Relaxed surfaces of Cu16PdMg7Si8Se24S8 (Cm)

Miller indices refer to the conventional cell with roughly a = 15.8 Å, b = 15.9 Å, c = 10.6 Å, beta = 89.5°. A slab's termination, or an adsorbate's site, needn't be the most stable one. Unless it was free, the lattice is the bulk crystal's, which may come from another functional.

A (111) slab (32 Cu, 14 Mg, 2 Pd, 16 S, 48 Se and 16 Si atoms), relaxed in r2SCAN with the first 63 atoms held:
128
Lattice="11.2215 0 0 -0.0716 15.4165 0 0 0 28.1039" pbc="T T F"
Cu 4.093 8.78 11.04
Cu 9.7 8.768 11.047
Se 11.08 10.746 11.031
Se 5.456 10.772 11.035
Cu 9.935 0.893 11.148
Cu 4.255 0.968 11.089
Se 0.124 6.989 11.108
Se 5.737 6.999 11.094
Si 9.78 12.626 11.132
Si 4.187 12.683 11.135
Se 0.126 2.88 11.195
Se 5.718 2.902 11.194
Mg 9.778 4.926 11.228
S 11.007 14.387 11.2
S 5.417 14.463 11.245
Mg 4.147 4.953 11.252
Cu 1.213 14.45 12.921
Se 2.69 1.026 12.963
Se 8.318 1.029 12.97
Se 2.892 12.68 13.038
Se 8.496 12.666 13.036
Cu 6.869 14.461 12.99
Si 1.424 2.931 13.081
Si 7.038 2.935 13.076
Cu 7.064 6.631 13.088
Se 2.884 8.56 13.119
Se 8.508 8.565 13.139
Mg 6.929 10.608 13.149
S 2.634 4.719 13.201
S 8.271 4.714 13.183
Cu 1.386 6.638 13.158
Mg 1.319 10.619 13.16
Cu 9.751 4.8 14.916
Se 5.471 6.689 14.903
Se 5.724 2.939 14.969
Se 0.134 2.954 14.977
Cu 4.055 4.708 14.997
Se 11.136 6.752 15.049
Si 4.227 8.609 14.972
Si 9.824 8.606 15.022
Cu 4.223 12.319 15.026
Cu 9.829 12.321 15.031
Mg 4.149 0.881 15.083
Mg 9.786 0.897 15.095
S 5.429 10.398 15.106
S 11.034 10.4 15.118
Se 0.056 14.253 15.06
Se 5.66 14.257 15.07
Se 2.902 8.557 16.84
Cu 1.313 10.345 16.847
Se 8.509 8.618 16.911
Cu 6.875 10.401 16.855
Se 2.639 12.378 16.857
Se 8.246 12.386 16.853
Si 6.974 14.288 16.945
S 2.648 0.665 17.042
S 8.266 0.65 17.04
Cu 1.513 2.643 16.973
Cu 7.055 2.565 16.96
Se 8.497 4.498 16.987
Mg 6.934 6.558 17.032
Si 1.364 14.288 16.95
Se 2.833 4.641 17.062
Se 11.085 14.736 6.579
Se 0.183 10.895 6.854
Se 5.792 11.034 6.906
Se 5.457 14.824 7.136
S 5.466 2.994 7.206
S 11.168 2.821 7.295
Se 0.181 6.854 7.312
Se 5.836 6.949 7.264
Cu 4.694 4.957 7.831
Cu 10.363 4.78 7.932
Mg 10.146 9.034 7.882
Mg 4.576 9.127 7.903
Cu 4.535 12.725 7.857
Cu 10.578 12.819 7.866
Si 10.461 0.949 7.986
Si 4.621 1.262 7.997
Cu 6.829 3.015 9.004
Cu 6.849 10.665 8.983
Cu 1.244 10.809 8.956
Pd 0.646 14.847 8.975
Cu 1.287 3.188 9.055
Se 8.297 4.981 9.115
Se 2.731 5.084 9.133
Se 2.763 1.226 9.21
Se 8.507 1.176 9.156
Si 7.045 6.925 9.171
Si 1.431 6.984 9.184
Se 8.562 12.492 9.211
Mg 6.934 14.476 9.241
S 2.56 8.837 9.312
S 8.184 8.765 9.334
Se 2.748 12.758 9.347
Pd 1.299 6.715 17.214
Se 5.385 2.597 18.741
Se 11.007 2.573 18.754
Se 0.08 14.355 18.843
Se 5.689 14.372 18.839
Si 9.794 4.516 18.905
Si 4.208 4.568 18.914
S 10.957 6.311 18.917
Se -0.001 10.089 18.913
Se 5.588 10.098 18.914
Mg 4.177 12.336 18.946
Mg 9.798 12.311 18.938
Cu 3.823 0.604 19.016
Cu 9.44 0.589 19.018
S 5.384 6.402 18.956
Cu 9.622 8.137 19.022
Cu 3.897 8.212 19.001
Cu 1.717 6.39 19.91
Cu 7.222 6.381 20.168
Si 1.838 10.15 20.177
Si 7.41 10.166 20.206
Mg 1.846 2.332 20.3
Mg 7.423 2.28 20.299
Cu 1.933 13.994 20.339
Cu 7.536 14 20.334
Se 8.567 4.531 20.812
Se 2.998 4.576 20.822
S 8.254 11.955 20.847
S 2.657 11.944 20.851
Se 2.628 8.288 21.039
Se 8.282 8.312 21.021
Se 3.074 0.402 21.241
Se 8.695 0.388 21.247

A (010) slab (32 Cu, 14 Mg, 2 Pd, 16 S, 48 Se and 16 Si atoms), relaxed in r2SCAN with the first 48 atoms held:
128
Lattice="10.6377 0 0 0.1324 15.8627 0 0 0 30.0472" pbc="T T F"
S 9.373 0.173 13.063
Si 8.055 1.884 13.063
Mg 2.841 2.041 13.063
Se 9.386 3.748 13.063
S 4.108 4.171 13.063
Si 2.802 5.893 13.063
Pd 8.425 6.014 13.063
Se 4.205 7.707 13.063
S 9.364 8.145 13.063
Mg 2.89 9.939 13.063
Si 8.114 9.891 13.063
Se 9.535 11.696 13.063
S 4.145 12.078 13.063
Si 2.863 13.816 13.063
Mg 8.216 13.923 13.063
Se 4.252 15.644 13.063
Se 6.681 1.965 14.892
Cu 5.4 4.038 14.949
Se 1.402 5.928 14.876
Cu 10.651 7.933 14.881
Se 6.744 9.897 14.895
Cu 5.407 11.904 14.939
Se 1.485 13.857 14.891
Cu 0.134 15.855 14.938
Cu 10.627 3.949 15.098
Se 6.863 5.931 15.126
Se 1.383 1.964 15.195
Cu 5.437 7.856 15.172
Se 1.443 9.884 15.206
Cu 0.105 11.894 15.155
Se 6.798 13.86 15.22
Cu 5.443 15.858 15.164
S 4.058 0.18 17.044
Si 2.768 1.921 17.029
Mg 8.132 2.026 17.032
Se 4.156 3.76 17.022
S 9.416 4.147 17.031
Si 8.123 5.885 17.017
Mg 2.838 5.994 17.016
Se 9.513 7.719 17.031
S 4.124 8.111 17.02
Si 2.834 9.853 17.035
Mg 8.198 9.957 17.032
Se 4.222 11.691 17.043
S 9.482 12.078 17.034
Si 8.189 13.816 17.048
Mg 2.904 13.925 17.048
Se 9.579 15.65 17.033
Se 1.684 1.908 7.025
Se 7.03 13.776 7.041
Se 6.994 5.841 7.068
Se 1.694 9.783 7.051
Cu 0.216 3.356 7.872
Cu 0.259 11.266 7.912
Cu 5.604 15.261 7.909
Cu 5.594 7.28 8.05
Se 4.323 3.712 8.922
Se 9.696 7.641 8.894
Se 4.364 11.593 8.89
Si 8.151 13.909 8.946
Se 9.726 15.571 8.889
Si 2.748 2.039 8.964
Si 8.124 5.975 8.969
Si 2.793 9.933 8.967
S 3.976 0.213 9.172
S 9.382 4.157 9.165
S 4.026 8.106 9.216
S 9.391 12.089 9.161
Mg 3.228 5.862 9.589
Mg 8.691 9.817 9.644
Mg 3.42 13.798 9.627
Mg 8.641 1.905 9.651
Se 1.429 1.952 10.896
Cu 5.499 7.807 10.931
Se 1.479 9.879 10.899
Cu 0.135 11.861 10.949
Se 6.842 13.847 10.88
Cu 5.491 15.821 10.95
Cu 0.034 3.9 11.034
Se 6.939 5.918 10.96
Cu 10.531 0.038 11.077
Cu 5.318 4.106 11.078
Cu 10.538 7.989 11.133
Cu 5.301 11.944 11.075
Se 6.725 9.915 11.25
Se 6.669 1.983 11.251
Se 1.364 5.942 11.288
Se 1.468 13.876 11.251
Se 1.381 1.999 18.842
Se 6.725 5.94 18.835
Se 1.46 9.911 18.859
Cu 10.559 4.021 19.024
Cu 5.25 7.938 19.015
Cu 10.648 11.91 19.013
Se 6.875 13.851 18.951
Cu 5.404 15.821 19.001
Cu 5.36 3.949 19.14
Cu 0.112 7.902 19.132
Cu 5.473 11.914 19.132
Cu 0.19 15.86 19.127
Se 6.691 1.962 19.19
Se 1.452 5.922 19.202
Se 6.734 9.863 19.173
Se 1.516 13.852 19.202
Mg 8.69 5.881 20.45
Mg 3.311 1.89 20.494
Mg 3.446 9.831 20.456
Pd 8.688 13.922 20.644
S 9.174 0.244 20.749
S 3.986 4.167 20.932
S 9.358 8.164 20.903
S 4.075 12.117 20.94
Si 7.989 2.046 21.126
Si 2.736 5.979 21.148
Si 8.026 9.925 21.109
Se 9.481 11.664 21.055
Si 2.821 13.927 21.112
Se 9.607 3.664 21.199
Se 4.332 7.611 21.213
Se 4.414 15.561 21.203
Cu 10.66 15.045 22.013
Cu 5.481 3.373 22.207
Cu 0.178 7.326 22.194
Cu 5.586 11.316 22.197
Se 1.608 5.837 23.049
Se 6.94 9.742 23.027
Se 1.636 13.858 23.002
Se 6.915 1.889 23.055
